Relaxed point defects in CaMg2N2 (P-3m1)

Each is one defect in a periodic cell, named by the atoms that it adds and removes. Nearby atoms may have rearranged, and its site needn't be the most stable one. Unless it was free, the lattice is the bulk crystal's, which may come from another functional.

One N vacancy (Ca18Mg36N35, charge +3), loosely relaxed in r2SCAN:
89
Lattice="10.5904 0 0 5.2952 9.1715 0 0 0 12.1101" pbc="T T T"
N 3.531 2.06 1.606
N 7.061 2.062 1.605
N 5.296 5.094 1.611
N 8.804 5.087 1.605
N 12.377 5.085 1.608
N 7.042 8.138 1.604
N 14.142 8.141 1.607
N 10.593 8.153 1.616
Mg 5.298 1.012 2.178
Mg 3.548 4.085 2.185
Mg 7.045 4.086 2.185
Mg 5.297 7.113 2.182
Mg 8.837 7.14 2.179
Mg 12.351 7.139 2.179
Mg 2.062 0.847 2.282
Mg 8.534 0.85 2.283
Mg 10.591 4.418 2.28
Mg 3.574 2.092 3.925
Mg 7.018 2.094 3.927
Mg 5.295 5.093 3.897
Mg 8.757 5.103 3.926
Mg 12.426 5.104 3.924
Mg 7.035 8.086 3.927
Mg 14.148 8.084 3.927
Mg 10.591 8.151 3.871
Mg 10.592 2.037 4.088
N 1.771 1.015 4.361
N 5.298 1.02 4.43
N 8.823 1.016 4.363
N 10.592 4.082 4.358
N 8.825 7.131 4.428
N 12.358 7.132 4.431
N 3.547 4.084 4.465
N 7.045 4.087 4.464
N 5.298 7.113 4.461
Ca 1.817 3.086 6.133
Ca 5.297 3.077 6.1
Ca 8.774 3.085 6.131
Ca 3.55 6.105 6.099
Ca 7.043 6.103 6.101
Ca 10.593 6.135 6.054
Ca 5.294 9.107 6.133
Ca 8.845 9.162 6.051
Ca 12.341 9.161 6.052
N 10.591 2.037 7.649
N 10.592 8.152 7.641
N 3.526 2.04 7.671
N 7.068 2.042 7.672
N 5.296 5.094 7.701
N 8.828 5.087 7.671
N 12.357 5.089 7.671
N 7.058 8.157 7.672
N 14.128 8.156 7.674
Mg 1.76 1.024 8.233
Mg 5.299 1.013 8.208
Mg 8.834 1.023 8.233
Mg 10.594 4.067 8.231
Mg 8.833 7.137 8.209
Mg 12.353 7.138 8.209
Mg 3.538 4.08 8.255
Mg 7.056 4.081 8.255
Mg 5.299 7.126 8.253
Mg 3.55 2.018 9.891
Mg 7.043 2.018 9.891
Mg 10.592 2.038 9.95
Mg 5.296 5.094 9.923
Mg 8.834 5.121 9.892
Mg 12.348 5.12 9.89
Mg 7.089 8.145 9.892
Mg 14.096 8.145 9.893
Mg 10.593 8.151 9.885
N 1.763 1.021 10.517
N 5.297 1.008 10.469
N 8.831 1.022 10.514
N 3.527 4.074 10.485
N 7.068 4.073 10.485
N 10.592 4.071 10.517
N 5.299 7.139 10.483
N 8.837 7.138 10.469
N 12.35 7.137 10.468
Ca 1.911 3.14 11.984
Ca 8.685 3.139 11.986
Ca 10.596 6.141 12.036
Ca 5.295 9.005 11.985
Ca 8.853 9.158 12.036
Ca 12.337 9.159 12.035
Ca 5.297 3.056 12.092
Ca 3.532 6.118 12.093
Ca 7.062 6.116 12.091

One N vacancy (Ca18Mg36N35, charge +1), relaxed in r2SCAN:
89
Lattice="10.5904 0 0 5.2952 9.1715 0 0 0 12.1101" pbc="T T T"
Ca 7.068 6.119 0.005
N 3.53 2.046 1.618
N 7.061 2.045 1.618
N 5.297 5.094 1.618
N 8.823 5.087 1.612
N 12.361 5.09 1.615
N 7.057 8.149 1.615
N 10.592 8.151 1.618
N 14.129 8.151 1.622
Mg 1.83 0.983 2.209
Mg 5.296 1.011 2.186
Mg 8.766 0.987 2.208
Mg 3.533 4.078 2.185
Mg 7.061 4.078 2.187
Mg 10.594 4.142 2.207
Mg 5.298 7.131 2.185
Mg 8.833 7.134 2.185
Mg 12.351 7.136 2.186
Mg 3.542 2.047 3.887
Mg 7.049 2.05 3.887
Mg 5.295 5.093 3.878
Mg 8.809 5.099 3.887
Mg 12.372 5.098 3.886
Mg 7.057 8.135 3.888
Mg 14.126 8.134 3.889
Mg 10.589 8.15 3.873
Mg 10.591 2.036 4.002
N 1.771 1.014 4.422
N 5.298 1.018 4.432
N 8.82 1.014 4.426
N 3.534 4.076 4.44
N 7.058 4.078 4.441
N 10.59 4.083 4.423
N 5.298 7.128 4.439
N 8.826 7.131 4.433
N 12.356 7.133 4.433
Ca 3.531 0.001 6.048
Ca 7.06 -0.001 6.05
Ca 10.592 6.115 6.05
Ca 1.788 3.068 6.084
Ca 5.297 3.058 6.067
Ca 8.806 3.066 6.084
Ca 3.535 6.114 6.064
Ca 7.058 6.114 6.068
Ca 5.296 9.146 6.086
N 3.531 2.039 7.682
N 7.064 2.041 7.682
N 10.592 2.04 7.672
N 5.297 5.094 7.685
N 8.826 5.093 7.683
N 12.358 5.093 7.682
N 7.06 8.154 7.683
N 10.59 8.152 7.665
N 14.124 8.151 7.681
Mg 1.761 1.024 8.234
Mg 5.3 1.012 8.221
Mg 8.834 1.022 8.232
Mg 3.538 4.079 8.244
Mg 7.058 4.079 8.246
Mg 10.592 4.07 8.234
Mg 5.298 7.128 8.242
Mg 8.834 7.138 8.221
Mg 12.35 7.139 8.219
Mg 3.546 2.021 9.908
Mg 7.049 2.021 9.91
Mg 10.592 2.037 9.942
Mg 5.3 5.095 9.925
Mg 8.832 5.117 9.909
Mg 12.349 5.116 9.908
Mg 7.082 8.146 9.91
Mg 14.102 8.148 9.91
Mg 10.592 8.152 9.923
N 1.768 1.018 10.495
N 5.298 1.015 10.483
N 8.828 1.018 10.489
N 3.528 4.074 10.49
N 7.069 4.071 10.491
N 10.591 4.076 10.496
N 5.296 7.138 10.487
N 8.831 7.137 10.484
N 12.354 7.135 10.483
Ca 1.854 3.108 12.02
Ca 8.747 3.109 12.029
Ca 5.301 9.072 12.028
Ca 3.534 0.003 12.099
Ca 7.066 0.002 12.096
Ca 5.296 3.057 12.103
Ca 3.533 6.117 12.105
Ca 10.594 6.116 12.099

One N vacancy (Ca18Mg36N35, charge -1), relaxed in r2SCAN:
89
Lattice="10.5904 0 0 5.2952 9.1715 0 0 0 12.1101" pbc="T T T"
Ca 10.595 6.113 0.003
N 3.516 2.04 1.629
N 7.071 2.034 1.632
N 5.29 5.089 1.632
N 8.834 5.102 1.626
N 12.341 5.111 1.639
N 7.05 8.154 1.631
N 10.588 8.158 1.633
N 14.129 8.173 1.642
Mg 1.73 1.033 2.177
Mg 5.289 1.019 2.184
Mg 8.846 1.038 2.208
Mg 3.513 4.073 2.182
Mg 7.074 4.074 2.183
Mg 10.59 4.107 2.247
Mg 5.296 7.133 2.18
Mg 8.829 7.143 2.183
Mg 12.355 7.148 2.186
Mg 3.508 2.041 3.874
Mg 7.064 2.043 3.882
Mg 5.293 5.091 3.866
Mg 8.813 5.102 3.899
Mg 12.362 5.099 3.894
Mg 7.054 8.156 3.876
Mg 10.589 8.157 3.878
Mg 14.128 8.158 3.88
Mg 10.596 2.078 4.026
N 5.292 1.027 4.426
N 3.535 4.081 4.433
N 7.055 4.081 4.427
N 5.294 7.129 4.427
N 8.824 7.142 4.43
N 12.362 7.145 4.429
N 1.762 1.008 4.473
N 8.826 1.02 4.471
N 10.584 4.124 4.522
Ca 3.529 0.001 6.05
Ca 7.066 0.001 6.058
Ca 1.781 3.075 6.093
Ca 5.293 3.057 6.051
Ca 8.813 3.067 6.09
Ca 3.541 6.117 6.055
Ca 7.056 6.115 6.054
Ca 10.595 6.116 6.06
Ca 5.304 9.158 6.071
N 3.538 2.042 7.657
N 7.062 2.038 7.668
N 10.596 2.035 7.673
N 5.3 5.091 7.662
N 8.823 5.095 7.688
N 12.359 5.09 7.682
N 7.065 8.138 7.662
N 14.117 8.141 7.667
N 10.592 8.153 7.672
Mg 1.763 1.018 8.239
Mg 5.299 1.013 8.225
Mg 8.845 1.021 8.243
Mg 3.543 4.077 8.231
Mg 7.062 4.074 8.234
Mg 5.299 7.124 8.224
Mg 8.838 7.134 8.223
Mg 12.348 7.131 8.226
Mg 10.592 4.056 8.253
Mg 3.547 2.022 9.898
Mg 7.054 2.02 9.907
Mg 5.305 5.086 9.914
Mg 8.834 5.108 9.913
Mg 12.357 5.102 9.91
Mg 7.086 8.134 9.892
Mg 14.102 8.134 9.894
Mg 10.589 8.153 9.938
Mg 10.604 2.017 10.027
N 1.822 0.979 10.42
N 8.795 0.983 10.441
N 5.302 7.117 10.441
N 5.302 1.018 10.467
N 3.544 4.07 10.458
N 7.072 4.065 10.465
N 10.6 4.106 10.467
N 8.83 7.126 10.482
N 12.361 7.127 10.471
Ca 5.291 9.048 12.018
Ca 3.498 0.015 12.099
Ca 7.071 0.009 12.107
Ca 1.819 3.086 12.062
Ca 5.295 3.059 12.101
Ca 8.783 3.089 12.056
Ca 3.531 6.095 12.099
Ca 7.07 6.106 12.108

One Ca vacancy (Ca17Mg36N36, charge -2), relaxed in r2SCAN:
89
Lattice="10.5904 0 0 5.2952 9.1715 0 0 0 12.1101" pbc="T T T"
Ca 10.593 6.113 0.001
N 3.51 2.023 1.591
N 7.084 2.024 1.59
N 5.297 5.12 1.591
N 8.836 5.098 1.622
N 12.348 5.098 1.621
N 10.592 8.14 1.62
N 10.592 2.133 1.693
N 7.145 8.101 1.693
N 14.04 8.103 1.694
Mg 1.647 0.947 2.03
Mg 8.949 0.948 2.027
Mg 5.297 7.274 2.03
Mg 5.298 1.003 2.168
Mg 3.521 4.083 2.168
Mg 7.075 4.083 2.17
Mg 10.593 4.104 2.19
Mg 8.854 7.117 2.19
Mg 12.333 7.118 2.188
Mg 3.476 2.003 3.807
Mg 7.119 2.003 3.806
Mg 5.297 5.16 3.806
Mg 10.592 2.04 3.854
Mg 8.831 5.096 3.895
Mg 12.352 5.096 3.895
Mg 7.067 8.146 3.853
Mg 10.592 8.145 3.895
Mg 14.117 8.148 3.853
N 5.298 1.019 4.388
N 3.534 4.074 4.388
N 7.061 4.074 4.391
N 1.757 1.01 4.459
N 8.838 1.011 4.46
N 10.592 4.085 4.463
N 5.297 7.145 4.46
N 8.838 7.126 4.464
N 12.348 7.126 4.463
Ca 0.001 -0.001 6.048
Ca 5.297 3.056 5.955
Ca 1.753 3.032 6.051
Ca 8.844 3.03 6.052
Ca 3.544 6.138 6.051
Ca 7.05 6.137 6.052
Ca 10.592 6.112 6.14
Ca 8.799 9.171 6.053
Ca 12.386 9.169 6.052
N 3.545 2.044 7.636
N 7.05 2.044 7.636
N 10.593 2.02 7.643
N 5.298 5.08 7.635
N 7.048 8.16 7.645
N 14.137 8.159 7.642
N 8.831 5.097 7.712
N 12.352 5.096 7.714
N 10.593 8.146 7.713
Mg 1.776 1.024 8.25
Mg 5.298 1.021 8.206
Mg 8.821 1.023 8.248
Mg 3.536 4.075 8.205
Mg 7.061 4.074 8.208
Mg 5.298 7.123 8.25
Mg 10.593 4.006 8.295
Mg 8.77 7.168 8.294
Mg 12.418 7.166 8.294
Mg 3.555 2.05 9.911
Mg 7.039 2.05 9.909
Mg 5.298 5.066 9.909
Mg 8.811 5.086 9.933
Mg 12.372 5.085 9.934
Mg 10.592 8.168 9.932
Mg 10.593 1.897 10.075
Mg 6.943 8.22 10.069
Mg 14.242 8.219 10.073
N 1.849 1.065 10.408
N 8.746 1.066 10.408
N 5.299 7.037 10.41
N 5.299 1.031 10.481
N 3.545 4.069 10.48
N 7.051 4.068 10.481
N 10.593 4.053 10.509
N 8.81 7.144 10.509
N 12.377 7.144 10.51
Ca 1.746 3.023 12.105
Ca 8.847 3.023 12.103
Ca 5.294 3.055 12.103
Ca 3.55 6.145 12.103
Ca 7.044 6.15 12.103
Ca 8.789 9.168 12.103
Ca 12.397 9.17 12.104

One interstitial Ca atom (Ca19Mg36N36, charge +2), relaxed in r2SCAN:
91
Lattice="10.5904 0 0 5.2952 9.1715 0 0 0 12.1101" pbc="T T T"
Ca 5.296 3.057 0.006
N 3.606 2.082 1.575
N 6.983 2.083 1.576
N 5.295 5.006 1.572
N 8.818 5.091 1.6
N 12.361 5.092 1.597
N 10.59 8.159 1.597
N 10.592 2.007 1.693
N 7.033 8.168 1.694
N 14.146 8.168 1.696
Mg 1.97 1.136 2.102
Mg 8.624 1.142 2.102
Mg 10.591 4.115 2.121
Mg 5.296 6.897 2.103
Mg 8.859 7.115 2.12
Mg 12.324 7.116 2.118
Mg 5.296 1.021 2.171
Mg 3.533 4.076 2.171
Mg 7.059 4.076 2.172
Ca 0 -0.001 3.02
Mg 3.562 2.056 3.926
Mg 7.026 2.056 3.926
Mg 10.591 2.272 3.945
Mg 5.295 5.056 3.929
Mg 8.826 5.096 3.874
Mg 12.353 5.096 3.875
Mg 7.262 8.032 3.944
Mg 13.916 8.036 3.944
Mg 10.59 8.149 3.875
N 1.74 1.003 4.349
N 8.853 1.003 4.351
N 3.525 4.08 4.449
N 7.067 4.08 4.448
N 5.294 7.164 4.352
N 5.295 1.012 4.45
N 10.59 4.165 4.47
N 8.902 7.089 4.471
N 12.28 7.089 4.474
Ca 10.59 6.113 6.04
Ca 3.566 0.005 6.107
Ca 7.021 0.004 6.109
Ca 1.788 3.086 6.109
Ca 5.294 3.055 6.111
Ca 8.8 3.085 6.107
Ca 3.515 6.08 6.109
Ca 7.074 6.078 6.11
Ca 15.883 9.17 6.136
N 3.532 2.04 7.676
N 7.058 2.039 7.676
N 10.59 2.037 7.668
N 5.296 5.093 7.676
N 8.814 5.089 7.68
N 12.367 5.088 7.68
N 7.06 8.153 7.667
N 10.591 8.166 7.68
N 14.121 8.153 7.668
Mg 1.772 1.023 8.245
Mg 8.819 1.024 8.245
Mg 10.59 4.082 8.228
Mg 5.296 7.126 8.246
Mg 8.832 7.132 8.228
Mg 12.351 7.13 8.228
Mg 5.295 1.028 8.262
Mg 3.539 4.073 8.262
Mg 7.054 4.072 8.262
Mg 3.534 2.04 9.928
Mg 7.054 2.04 9.928
Mg 10.59 2.046 9.91
Mg 5.295 5.089 9.929
Mg 8.832 5.1 9.893
Mg 12.347 5.098 9.894
Mg 7.067 8.147 9.91
Mg 10.591 8.143 9.894
Mg 14.113 8.148 9.91
N 1.764 1.018 10.488
N 5.295 1.005 10.476
N 8.825 1.018 10.488
N 3.519 4.083 10.475
N 7.072 4.083 10.475
N 10.59 4.079 10.48
N 5.296 7.134 10.488
N 8.828 7.132 10.48
N 12.353 7.131 10.48
Ca 0.002 0.002 12.017
Ca 8.813 3.095 12.046
Ca 12.37 3.093 12.048
Ca 7.085 6.086 12.049
Ca 10.592 6.115 12.046
Ca 14.098 6.085 12.046
Ca 8.864 9.166 12.046
Ca 12.32 9.167 12.049

One interstitial Mg atom (Ca18Mg37N36, charge +2), loosely relaxed in r2SCAN:
91
Lattice="10.5904 0 0 5.2952 9.1715 0 0 0 12.1101" pbc="T T T"
Ca 5.296 3.057 0.012
N 3.586 2.072 1.583
N 7.003 2.071 1.584
N 5.296 5.029 1.585
N 8.818 5.091 1.604
N 12.363 5.091 1.604
N 10.591 8.161 1.602
N 10.592 1.935 1.738
N 6.972 8.203 1.738
N 14.205 8.203 1.736
Mg 1.936 1.115 2.128
Mg 8.658 1.12 2.127
Mg 10.591 4.092 2.13
Mg 5.296 6.938 2.128
Mg 8.84 7.127 2.131
Mg 12.343 7.127 2.13
Mg 5.295 1.029 2.175
Mg 3.538 4.073 2.176
Mg 7.055 4.072 2.176
Mg 0 0 3.014
Mg 3.546 2.047 3.922
Mg 7.044 2.047 3.923
Mg 10.591 2.229 3.923
Mg 5.294 5.076 3.921
Mg 8.832 5.099 3.872
Mg 12.348 5.1 3.875
Mg 7.223 8.055 3.923
Mg 10.589 8.144 3.874
Mg 13.954 8.058 3.923
N 1.684 0.972 4.315
N 8.911 0.97 4.313
N 5.294 7.233 4.312
N 5.296 1.01 4.448
N 3.522 4.081 4.448
N 7.069 4.082 4.446
N 10.59 4.141 4.463
N 8.88 7.101 4.463
N 12.301 7.103 4.464
Ca 10.59 6.114 6.035
Ca 5.295 3.056 6.089
Ca 8.816 3.092 6.11
Ca 12.363 3.094 6.112
Ca 7.086 6.089 6.114
Ca 14.091 6.088 6.112
Ca 5.295 9.169 6.077
Ca 8.859 9.161 6.109
Ca 12.318 9.16 6.114
N 3.529 2.037 7.668
N 7.062 2.037 7.668
N 10.589 2.043 7.666
N 5.294 5.097 7.667
N 8.818 5.091 7.683
N 12.363 5.091 7.685
N 14.116 8.15 7.667
N 7.066 8.151 7.669
N 10.59 8.162 7.683
Mg 1.763 1.019 8.237
Mg 8.828 1.018 8.237
Mg 10.591 4.08 8.24
Mg 5.296 7.137 8.236
Mg 8.83 7.133 8.24
Mg 12.353 7.132 8.24
Mg 5.295 1.026 8.255
Mg 3.536 4.073 8.255
Mg 7.055 4.073 8.255
Mg 3.532 2.039 9.917
Mg 7.057 2.038 9.918
Mg 10.59 2.036 9.921
Mg 5.295 5.092 9.918
Mg 8.831 5.1 9.904
Mg 12.348 5.097 9.906
Mg 10.592 8.145 9.906
Mg 7.058 8.153 9.924
Mg 14.122 8.154 9.922
N 1.769 1.022 10.493
N 5.295 1.01 10.475
N 8.822 1.022 10.493
N 3.523 4.081 10.475
N 7.068 4.08 10.475
N 10.589 4.074 10.491
N 5.295 7.128 10.491
N 8.825 7.135 10.492
N 12.358 7.133 10.491
Ca 3.568 0.012 12.046
Ca 7.027 0.011 12.048
Ca 1.794 3.085 12.046
Ca 8.798 3.085 12.045
Ca 3.522 6.078 12.048
Ca 7.07 6.08 12.047
Ca 0.002 0 12.077
Ca 10.593 6.115 12.074
